Relaxed structures: Pnma BaCO3(101) on Fm-3m ZrO2(110)

1 cell of BaCO3(101) on 3 of ZrO2(110), with [010] along [001]; the film is strained by −1.1% and −4.5% in the plane and +4.2% along its normal. The learned potential PET-MAD placed the film on the substrate, for up to three pairs of terminations. DFT then relaxed up to 6 Å on each side of the interface, with the rest of the substrate held and the rest of the film rigid, and the same atoms of each slab alone.

The interface (16 Ba, 16 C, 114 O and 33 Zr atoms), relaxed in r2SCAN+rVV10:
179
Lattice="0 5.0807 0 -10.7778 0 0 0 0 53.76" pbc="T T F"
O -8.981 1.227 6.809
O -5.389 1.227 6.809
O -1.796 1.227 6.809
O -8.982 3.863 6.808
O -5.389 3.863 6.808
O -1.797 3.863 6.808
Zr -7.184 5.079 7.072
Zr -3.592 5.079 7.072
Zr 0.001 5.079 7.072
Zr -8.98 2.539 8.463
Zr -5.387 2.539 8.463
Zr -1.795 2.539 8.463
O -7.184 1.272 8.645
O -3.592 1.272 8.645
O 0.001 1.272 8.645
O -10.776 3.796 8.644
O -7.184 3.796 8.644
O -3.591 3.796 8.644
O -8.981 1.271 10.439
O -5.388 1.271 10.439
O -1.796 1.271 10.439
O -8.981 3.819 10.439
O -5.389 3.819 10.439
O -1.796 3.819 10.439
Zr -7.186 0 10.512
Zr -3.593 0 10.512
Zr 0 0 10.512
O -7.185 1.27 12.228
O -3.593 1.27 12.228
O 0 1.27 12.228
Zr -8.982 2.54 12.228
Zr -5.389 2.54 12.228
Zr -1.796 2.54 12.228
O -7.185 3.811 12.228
O -3.593 3.811 12.228
O 0 3.811 12.228
Zr -7.185 0 14.024
Zr -3.593 0 14.024
Zr 0 0 14.024
O -8.982 1.27 14.024
O -5.389 1.27 14.024
O -1.796 1.27 14.024
O -8.982 3.811 14.024
O -5.389 3.811 14.024
O -1.796 3.811 14.024
O -7.185 1.27 15.82
O -3.593 1.27 15.82
O 0 1.27 15.82
Zr -8.982 2.54 15.82
Zr -5.389 2.54 15.82
Zr -1.796 2.54 15.82
O -7.185 3.811 15.82
O -3.593 3.811 15.82
O 0 3.811 15.82
Zr -7.185 0 17.617
Zr -3.593 0 17.617
Zr 0 0 17.617
O -8.982 1.27 17.617
O -5.389 1.27 17.617
O -1.796 1.27 17.617
O -8.982 3.811 17.617
O -5.389 3.811 17.617
O -1.796 3.811 17.617
O -7.185 1.27 19.413
O -3.593 1.27 19.413
O 0 1.27 19.413
Zr -8.982 2.54 19.413
Zr -5.389 2.54 19.413
Zr -1.796 2.54 19.413
O -7.185 3.811 19.413
O -3.593 3.811 19.413
O 0 3.811 19.413
Zr -10.763 5.059 21.147
O -8.966 1.025 21.196
O -5.406 1.019 21.173
O -1.794 1.069 21.22
O -1.817 3.624 21.204
Zr -7.179 5.03 21.159
Zr -3.616 5.056 21.157
O -8.935 3.564 21.252
O -5.417 3.562 21.261
O -10.759 3.974 22.947
O -10.743 1.452 23.016
O -3.633 1.456 23.009
O -3.629 3.985 23.006
O -7.174 1.486 23.11
Zr -1.804 2.601 23.077
O -7.176 4.012 23.102
Zr -8.982 2.629 23.206
Zr -5.38 2.647 23.252
Zr -3.522 0.107 24.647
Zr -0.086 0.089 24.598
Zr -7.143 0.134 24.721
O -1.766 3.861 24.665
O -1.804 1.289 24.778
O -9.113 3.849 24.856
O -5.334 3.854 24.936
O -8.997 1.248 24.986
O -5.347 1.26 24.976
O -2.983 4.734 26.791
O -7.234 4.672 26.863
O -0.724 4.842 26.871
Ba -9.643 2.844 27.159
C -1.845 4.273 27.191
Ba -5.101 3.097 27.546
C -7.836 0.505 27.574
O -7.288 1.628 27.814
O -9.013 0.272 28.007
O -1.841 3.317 28.056
O -4.481 0.651 28.87
C -5.442 0.56 29.73
Ba -1.973 0.85 29.663
O -9.255 3.235 29.886
O -6.064 4.515 29.857
O -5.794 1.569 30.431
Ba -8.433 0.731 30.624
C -10.342 3.281 30.561
O -0.134 2.187 30.935
O -0.074 4.415 30.913
O -3.218 4.814 31.863
O -3.156 1.949 31.989
C -3.667 0.833 32.369
Ba -5.482 3.375 32.359
O -8.14 2.315 32.719
O -7.904 4.51 32.97
O -4.645 0.808 33.211
Ba -1.251 3.364 33.221
C -8.498 3.408 33.279
O -0.877 0.825 34.114
O -9.439 3.373 34.177
C -1.823 0.785 35.005
Ba -9.06 0.827 35.065
O -5.676 3.397 35.066
O -2.407 4.758 35.312
O -2.183 1.88 35.563
Ba -4.832 0.823 35.922
C -6.651 3.365 35.914
O -7.21 2.252 36.242
O -7.033 4.454 36.469
O -10.49 4.825 37.174
O -10.315 1.942 37.388
C -0.101 0.833 37.717
Ba -1.916 3.375 37.707
O -4.574 2.315 38.067
O -4.338 4.51 38.318
O -1.079 0.808 38.559
Ba -8.463 3.364 38.569
C -4.932 3.408 38.627
O -8.089 0.825 39.462
O -5.873 3.373 39.525
C -9.035 0.785 40.353
Ba -5.495 0.827 40.413
O -2.11 3.397 40.414
O -9.619 4.758 40.659
O -9.394 1.88 40.91
Ba -1.266 0.823 41.269
C -3.085 3.365 41.262
O -3.644 2.252 41.59
O -3.467 4.454 41.817
O -6.786 4.827 42.625
O -6.714 1.964 42.717
Ba -9.052 3.403 43.045
C -7.252 0.858 43.068
O -0.831 2.311 43.525
O -0.748 4.535 43.611
O -8.302 0.861 43.826
Ba -4.85 3.396 44.022
C -1.285 3.425 43.971
O -2.25 3.428 44.827
O -4.295 0.853 45.071
C -5.424 0.865 45.736
Ba -1.752 0.883 45.706
O -9.072 3.444 45.829
O -6.033 4.84 45.94
O -5.916 1.978 46.115
Ba -8.366 0.905 46.48
C -10.168 3.445 46.549
O -10.686 2.328 46.877
O -10.654 4.564 46.921

The strained slab of Pnma BaCO3(101) alone (16 Ba, 16 C and 48 O atoms), relaxed in r2SCAN+rVV10:
80
Lattice="0 5.0807 0 -10.7778 0 0 0 0 33.6" pbc="T T F"
O -6.873 1.849 6.743
O -6.89 4.692 6.712
C -7.382 0.729 7.078
Ba -9.189 3.266 7.124
O -0.842 2.173 7.54
O -0.766 4.4 7.652
O -8.479 0.728 7.799
Ba -5.011 3.287 7.906
C -1.351 3.289 7.899
O -2.468 3.295 8.584
O -4.521 0.749 8.793
C -5.493 0.751 9.641
Ba -1.924 0.753 9.605
O -9.264 3.286 9.775
O -6.003 4.715 10.026
O -5.979 1.866 10.054
C -10.304 3.287 10.548
Ba -8.506 0.746 10.563
O -0.053 2.179 10.913
O -10.771 4.4 10.99
O -3.225 1.909 11.942
O -3.23 4.763 11.891
C -3.7 0.789 12.349
Ba -5.515 3.33 12.339
O -8.173 2.271 12.7
O -7.938 4.465 12.95
O -4.679 0.763 13.191
Ba -1.285 3.319 13.202
C -8.531 3.364 13.26
O -0.91 0.78 14.094
O -9.473 3.329 14.158
C -1.856 0.741 14.986
Ba -9.094 0.782 15.045
O -5.71 3.353 15.047
O -2.441 4.714 15.292
O -2.216 1.836 15.543
Ba -4.866 0.778 15.902
C -6.684 3.321 15.895
O -7.243 2.208 16.222
O -7.067 4.409 16.449
O -10.523 4.781 17.154
O -10.348 1.897 17.368
C -0.135 0.789 17.697
Ba -1.949 3.33 17.687
O -4.607 2.271 18.048
O -4.372 4.465 18.298
O -1.113 0.763 18.539
Ba -8.496 3.319 18.549
C -4.965 3.364 18.608
O -8.122 0.78 19.442
O -5.907 3.329 19.506
C -9.068 0.741 20.334
Ba -5.528 0.782 20.393
O -2.144 3.353 20.395
O -9.652 4.714 20.64
O -9.428 1.836 20.891
Ba -1.3 0.778 21.25
C -3.118 3.321 21.242
O -3.677 2.208 21.57
O -3.501 4.409 21.797
O -6.82 4.783 22.605
O -6.747 1.919 22.698
C -7.285 0.814 23.048
Ba -9.085 3.358 23.025
O -0.865 2.267 23.505
O -0.781 4.49 23.592
O -8.335 0.817 23.806
Ba -4.884 3.351 24.003
C -1.319 3.381 23.951
O -2.284 3.383 24.807
O -4.329 0.809 25.051
C -5.458 0.82 25.716
Ba -1.785 0.839 25.687
O -9.105 3.399 25.809
O -6.067 4.796 25.92
O -5.949 1.934 26.095
Ba -8.4 0.861 26.46
C -10.201 3.401 26.529
O -10.719 2.284 26.857
O -10.688 4.52 26.901
